Relaxed surfaces of Mg2HgS3 (Cmc21)

Miller indices refer to the conventional cell with roughly a = 12.2 Å, b = 7.0 Å, c = 6.5 Å. A slab's termination, or an adsorbate's site, needn't be the most stable one. Unless it was free, the lattice is the bulk crystal's, which may come from another functional.

A (112) slab (16 Hg, 32 Mg and 48 S atoms), relaxed in r2SCAN+rVV10 with the first 36 atoms held:
96
Lattice="13.8335 0 0 0.0146 14.0283 0 0 0 25.9216" pbc="T T F"
S 3.423 3.989 10.946
S 3.431 11.003 10.946
S 10.358 2.884 11.084
S 10.366 9.898 11.084
Mg 10.764 0.56 11.691
Hg 3.812 6.402 11.718
Mg 10.772 7.575 11.691
Hg 3.819 13.416 11.718
S 8.65 6.384 11.865
S 8.657 13.399 11.865
S 1.569 0.619 11.951
S 1.577 7.633 11.951
Mg 2.071 2.899 12.657
Mg 8.968 4.104 12.668
Mg 2.078 9.913 12.657
Mg 8.976 11.118 12.668
S 6.796 3.014 12.87
S 6.803 10.029 12.87
S 13.819 4.12 12.961
S 13.826 11.134 12.961
Hg 7.231 0.601 13.614
Mg 0.275 6.442 13.634
Hg 7.238 7.615 13.614
Mg 0.282 13.456 13.634
S 11.911 0.48 13.846
S 11.919 7.495 13.846
S 5.02 6.389 13.984
S 5.027 13.403 13.984
Hg 12.299 2.893 14.618
Mg 5.426 4.066 14.592
Hg 12.307 9.907 14.618
Mg 5.433 11.08 14.592
S 3.304 2.876 14.765
S 3.312 9.89 14.765
S 10.065 4.125 14.851
S 10.072 11.139 14.851
S 10.58 10.81 7.302
S 8.82 0.378 7.955
S 1.719 6.432 7.957
S 8.937 7.697 7.973
S 1.704 13.428 7.973
Hg 8.251 10.075 8.09
Mg 10.689 12.939 8.237
Hg 3.752 0.144 8.737
Hg 3.772 7.176 8.732
Mg 10.963 8.839 8.7
S 6.36 11.4 8.808
S 0.013 2.918 8.85
S 6.934 4.221 8.912
S 0.019 9.842 8.866
Hg 8.702 2.535 9.074
Mg 1.817 4.344 9.162
Mg 1.796 11.337 9.175
Mg 7.764 6.402 9.575
Mg 0.421 0.728 9.72
Mg 7.5 13.34 9.654
Mg 0.429 7.647 9.756
S 12.08 6.677 9.869
S 12.21 13.508 10.029
S 5.581 7.656 10.124
S 5.499 0.759 10.165
Hg 12.509 4.182 10.593
Mg 5.732 3.193 10.697
Mg 5.712 10.073 10.678
Hg 12.563 11.042 10.704
Mg 3.616 0.565 15.611
Mg 10.442 6.437 15.637
Mg 10.522 13.451 15.637
Mg 3.783 7.658 15.683
S 8.42 0.64 15.833
S 1.59 6.471 15.768
S 1.405 13.519 15.814
S 8.306 7.611 15.883
Hg 1.496 11.03 16.051
Mg 8.693 9.986 16.292
Hg 1.893 3.989 16.627
Mg 8.677 3.011 16.704
S 6.457 10.821 16.74
S 6.477 4.088 16.759
S 13.492 2.835 16.938
Mg 13.566 7.388 16.946
S 13.408 9.799 17.042
Hg 6.7 13.311 16.997
Mg 13.399 0.445 17.117
S 11.651 6.379 17.723
S 4.593 0.315 17.808
S 11.611 13.158 17.756
Mg 5.047 2.626 17.901
S 4.801 8.01 17.924
Mg 7.189 8.534 17.939
Mg 11.575 4.018 17.973
Mg 11.302 10.824 17.978
Hg 4.234 5.812 18.437
S 9.332 9.678 18.585
S 9.886 2.667 18.65
S 3.147 3.788 18.884

A (203) slab (10 Hg, 20 Mg and 30 S atoms), relaxed in r2SCAN+rVV10 with the first 24 atoms held:
60
Lattice="7.0214 0 0 -3.5107 19.3761 0 0 0 24.4165" pbc="T T F"
S 2.398 1.106 10.263
Hg 1.216 3.377 10.357
S 4.749 9.961 10.703
Mg -1.169 12.133 10.691
S 2.398 18.728 10.898
Mg 4.68 1.453 11.051
S 1.112 7.939 11.297
Hg 2.295 10.211 11.391
S -1.239 16.795 11.737
Mg -2.341 18.966 11.726
S 4.623 6.185 11.933
Mg -1.169 8.286 12.085
S 2.398 14.773 12.332
Hg 1.216 17.044 12.426
S 1.239 4.252 12.772
Mg 2.341 6.423 12.76
S -1.112 13.019 12.967
Mg -2.341 15.12 13.119
S 4.623 2.23 13.366
Hg 5.805 4.501 13.46
S 2.272 11.085 13.806
Mg 1.169 13.257 13.794
S 1.112 0.476 14.001
Mg 2.341 2.577 14.154
S 0.999 19.043 7.005
S 2.401 9.139 7.588
S -2.568 17.355 7.699
Hg 4.399 7.97 7.791
Hg 5.247 1.591 8.038
S -0.88 6.466 8.039
Mg -1.007 18.95 8.355
S 1.147 15.474 8.531
Mg 2.274 17.569 8.65
S 2.368 5.066 8.844
Mg 3.283 11.059 8.834
Hg -1.273 15.535 8.783
Mg 1.262 7.273 8.918
S 4.44 13.284 9.089
Mg 4.618 5.346 9.594
S 5.769 3.16 9.702
S 1.121 11.832 9.821
Mg 2.265 13.976 10.004
S -1.151 9.219 14.318
Mg 1.187 9.181 14.686
Hg 4.582 11.695 14.818
Hg -1.144 17.931 14.918
S 1.338 18.023 14.907
Mg 5.908 0.877 15.039
S 2.281 7.125 15.108
Mg 4.57 7.565 15.299
S -2.331 15.838 15.527
Mg 2.296 15.985 15.687
S 5.653 5.517 15.984
S 1.222 13.996 16.098
Hg 0.558 4.15 16.469
Mg -1.089 13.904 16.5
S 2.421 2.76 16.58
Mg 4.556 3.564 16.839
S 6.071 1.88 17.169
S 4.785 12.014 17.173

A (113) slab (10 Hg, 20 Mg and 30 S atoms), relaxed in r2SCAN+rVV10 with the first 23 atoms held:
60
Lattice="7.0142 0 0 3.4855 19.3936 0 0 0 24.4444" pbc="T T F"
Mg 4.113 0.526 10.381
S 6.38 17.811 10.369
S 7.635 7.146 10.581
Mg 6.443 9.269 10.726
S 3.007 15.796 10.96
Mg 4.057 17.994 11.078
S 3.993 5.166 11.298
Mg 2.901 7.343 11.423
S 6.379 13.816 11.677
Hg 7.608 16.062 11.781
S 0.62 3.24 12.133
Hg 6.406 5.487 12.099
S 2.88 12.095 12.438
Mg 4.099 14.204 12.45
S 4.135 1.43 12.65
Mg 2.943 3.553 12.795
S 6.521 10.08 13.029
Mg 7.571 12.278 13.147
S 3.978 18.844 13.367
Mg 6.415 1.627 13.492
S 2.879 8.1 13.745
Hg 4.109 10.346 13.85
Hg 6.391 19.165 14.167
S 4.265 17.075 7.193
S 2.781 5.589 7.399
Hg 6.214 15.828 7.522
S 7.958 14.345 7.833
S 6.222 4.01 8.128
S 4.309 13.144 8.397
Hg 3.645 7.46 8.487
Mg 5.075 18.988 8.469
Mg 7.731 5.709 8.642
Mg 3.083 15.273 8.554
S 2.829 1.818 8.766
Mg 3.973 4.037 8.97
S 7.505 10.755 9.174
Mg 6.527 12.963 9.326
Hg 2.662 11.744 9.399
S 6.43 0.124 9.582
Hg 7.441 2.473 9.652
S 4.076 9.092 10.099
S 7.575 16.883 14.202
S 6.585 6.196 14.441
Mg 7.592 8.435 14.585
S 3.991 15.224 14.679
S 3.324 4.664 15.093
Mg 6.343 15.081 15.142
Mg 9.825 17.396 15.07
Mg 4.604 7.268 15.299
Hg 0.938 4.259 15.368
S 7.259 12.922 15.541
Hg 3.141 13.188 15.605
S 6.509 2.356 15.883
Mg 4.121 2.607 16.017
Mg 5.938 10.999 16.296
S 3.532 10.993 16.359
S 3.044 0.642 16.573
S 6.245 8.677 16.585
Mg 0.709 0.386 16.827
S 9.992 17.934 17.3

A (313) slab (24 Hg, 48 Mg and 72 S atoms), relaxed in r2SCAN+rVV10 with the first 56 atoms held:
144
Lattice="13.8226 0 0 3.152 21.8479 0 0 0 25.528" pbc="T T F"
Mg 11.422 2.213 10.907
Mg 9.681 5.849 10.888
Hg 7.886 9.449 10.913
Mg 6.087 13.137 10.907
Mg 4.346 16.773 10.888
Hg 16.373 20.372 10.913
S 2.411 2.311 11.05
S 12.537 9.614 11.123
S 10.898 13.235 11.05
S 7.202 20.538 11.123
Mg 4.511 1.083 11.218
Mg 2.77 4.719 11.199
S 14.448 5.871 11.23
Hg 14.797 8.409 11.199
Mg 12.998 12.007 11.218
Mg 11.257 15.643 11.199
S 9.112 16.795 11.23
Hg 9.462 19.333 11.199
S 9.322 1.072 11.391
S 3.987 11.995 11.391
S 7.536 4.875 11.505
S 5.626 8.374 11.465
S 16.023 15.799 11.505
S 14.113 19.298 11.465
Hg 7.886 2.679 12.777
Mg 6.087 6.367 12.771
Mg 4.346 10.003 12.751
Hg 2.551 13.603 12.777
Mg 14.574 17.291 12.771
Mg 12.833 20.927 12.751
S 10.898 6.466 12.914
S 5.563 17.39 12.914
S 12.537 2.844 12.987
S 7.202 13.768 12.987
Hg 0.975 1.639 13.063
Mg 12.998 5.237 13.082
Mg 11.257 8.873 13.062
S 9.112 10.026 13.094
Hg 9.462 12.563 13.063
Mg 7.663 16.161 13.082
Mg 5.922 19.797 13.062
S 3.777 20.95 13.094
S 5.626 1.605 13.328
S 3.987 5.226 13.255
S 14.113 12.529 13.328
S 12.474 16.15 13.255
S 2.201 9.029 13.369
S 10.688 19.953 13.369
Mg 4.346 3.234 14.615
Hg 2.551 6.834 14.64
Mg 14.574 10.522 14.635
Mg 12.833 14.158 14.615
Hg 11.038 17.757 14.64
Mg 9.239 21.446 14.635
S 5.563 10.62 14.778
S 14.05 21.544 14.778
S 2.358 15.896 6.765
S 8.8 1.301 7.192
S 7.478 5.019 7.175
S 3.815 12.078 7.332
S 5.925 8.56 7.434
Hg 13.625 21.551 7.384
S 14.775 19.525 7.486
S 10.853 10.934 7.631
S 5.151 21.692 7.626
S 0.982 3.959 7.802
S 13.099 7.326 7.846
S 9.387 14.963 7.846
S 7.788 18.352 7.827
Mg 9.104 3.517 7.915
Mg 7.763 7.215 7.959
Hg 5.831 10.944 8.035
Mg 3.625 14.355 7.96
Hg 14.349 15.992 8.131
Mg 3.125 20.548 8.065
Hg 12.89 11.902 8.164
Hg 12.662 4.92 8.39
Hg 7.19 16.063 8.414
Mg 1.436 6.3 8.599
Mg 9.882 17.319 8.585
Mg 9.655 12.812 8.847
Mg 1.206 1.763 8.864
Hg 5.868 4.052 8.851
Mg 11.597 8.865 8.891
Mg 6.238 19.926 8.872
S 2.323 8.908 9.155
S 10.906 19.888 9.171
Mg 7.838 0.484 9.317
S 5.76 1.662 9.303
S 3.889 5.608 9.275
Mg 4.526 7.911 9.276
Mg 2.658 11.296 9.292
S 12.348 16.625 9.257
Mg 13.135 18.936 9.277
S 14.571 12.849 9.493
S 12.829 0.709 9.604
S 10.696 4.099 9.606
S 9.413 7.878 9.587
S 5.328 14.993 9.595
S 4.089 18.811 9.629
S 7.609 11.688 9.708
Hg 9.362 5.767 14.794
Mg 7.629 9.192 14.774
Mg 5.772 13.097 14.81
Mg 11.216 2.053 14.894
S 7.105 6.891 14.896
Hg 4.374 16.461 14.86
Mg 16.096 20.399 14.882
S 9.122 3.255 15.08
S 3.641 14.105 15.052
S 15.765 17.928 15.083
S 12.386 9.466 15.165
S 8.729 16.642 15.247
S 7.12 20.252 15.18
S 2.245 2.151 15.306
S 14.028 5.743 15.287
S 10.657 13.167 15.319
Mg 14.207 3.437 15.934
Mg 12.302 7.257 15.99
Mg 8.725 14.391 15.998
Hg 10.379 10.822 16.051
Mg 7.041 18.066 16.132
Hg 5.215 21.587 16.067
Mg 7.208 2.405 16.237
Mg 13.819 16.984 16.183
Mg 5.44 5.98 16.314
Hg 12.199 20.676 16.273
Hg 3.527 9.629 16.355
Mg 15.635 13.386 16.356
S 7.042 0.131 16.813
S 5.335 3.708 16.773
S 1.664 11.085 16.84
S 13.769 14.716 16.77
Mg 6.937 11.222 16.899
S 3.584 7.294 16.984
S 8.565 9.56 17.045
S 6.797 13.514 16.994
S 12.026 18.298 16.953
Mg 3.467 18.569 16.987
S 12.416 2.356 17.072
S 3.164 20.883 17.145
S 10.384 6.541 17.212
S 5.219 17.075 17.247
Hg 11.346 4.42 17.282

A (021) slab (8 Hg, 16 Mg and 24 S atoms), relaxed in r2SCAN+rVV10 with the first 24 atoms held:
48
Lattice="9.6316 0 0 1.9747 9.427 0 0 0 27.9944" pbc="T T F"
Hg 9.19 7.465 11.536
Mg 4.696 1.179 11.575
Mg 2.117 4.355 11.575
Hg 0.732 0.595 12.133
Mg 7.81 3.709 12.09
Mg 5.231 6.884 12.09
S 7.422 6.028 12.722
S 10.06 3.058 12.772
S 5.055 9.219 12.772
S 6.153 2.288 13.187
S 3.501 5.553 13.187
S 10.587 8.599 13.359
Hg 4.667 3.79 14.635
Mg 7.225 0.681 14.675
Mg 2.147 6.932 14.675
Mg 3.287 0.034 15.19
Mg 0.708 3.21 15.19
Hg 7.815 6.348 15.233
S 2.899 2.354 15.821
S 10.163 5.545 15.872
S 7.511 8.81 15.872
S 8.609 1.879 16.286
S 3.604 8.041 16.286
S 6.063 4.925 16.459
S 8.147 6.617 6.931
Mg 8.978 5.209 8.515
Mg 6.939 7.719 8.515
S 0.566 0.46 9.519
Mg 7.966 1.122 9.51
Mg 2.731 7.567 9.51
S 7.625 3.505 9.615
S 4.994 6.745 9.615
Hg 5.17 4.199 9.719
S 10.703 5.951 10.04
S 8.019 9.255 10.04
S 3.367 2.735 10.201
Hg 11.222 9.115 17.437
Mg 7.279 3.183 17.853
Mg 4.608 6.472 17.853
Mg 10.338 5.694 18.347
Mg 7.692 8.951 18.347
Hg 3.89 3.159 18.485
S 9.843 7.995 19.035
S 5.73 1.8 19.057
S 2.936 5.24 19.057
S 8.803 4.162 19.483
S 5.878 7.763 19.483
Hg 7.314 5.94 19.679
